Relaxed structures from a DFT study of gaseous GeMe2Br; name: bromodimethylgermanium

They can include metastable forms and fragments. An ion may have rearranged or come apart. Learned potentials proposed many of the starting structures.

The neutral form of GeMe2Br (1 Br, 2 C, 1 Ge and 6 H atoms, doublet), relaxed in ωB97X-D3(BJ):
10
pbc="F F F"
Ge -0.265 -0.557 0.67
C 1.058 -1.066 -0.681
H 0.555 -1.363 -1.604
H 1.701 -0.205 -0.879
H 1.669 -1.893 -0.32
C -1.277 1.034 0.138
H -0.57 1.837 -0.082
H -1.937 1.35 0.945
H -1.87 0.818 -0.753
Br 0.936 0.045 2.566

The cation of GeMe2Br (1 Br, 2 C, 1 Ge and 6 H atoms, charge +1, singlet), relaxed in ωB97X-D3(BJ):
10
pbc="F F F"
Ge 0.163 0.052 0.51
C 1.286 -1.004 -0.615
H 0.707 -1.421 -1.44
H 2.062 -0.343 -1.019
H 1.765 -1.788 -0.028
C -1.47 0.924 0.049
H -1.426 1.959 0.396
H -2.283 0.419 0.579
H -1.64 0.88 -1.027
Br 0.836 0.321 2.595

The anion of GeMe2Br (1 Br, 2 C, 1 Ge and 6 H atoms, charge -1, singlet), relaxed in ωB97X-D3(BJ):
10
pbc="F F F"
Ge 1.01 -0.414 0.595
C 0.748 0.235 -1.305
H -0.044 0.988 -1.365
H 1.671 0.663 -1.705
H 0.469 -0.623 -1.931
C -0.963 -0.648 0.985
H -1.138 -0.787 2.055
H -1.543 0.215 0.643
H -1.319 -1.544 0.46
Br 1.109 1.916 1.567
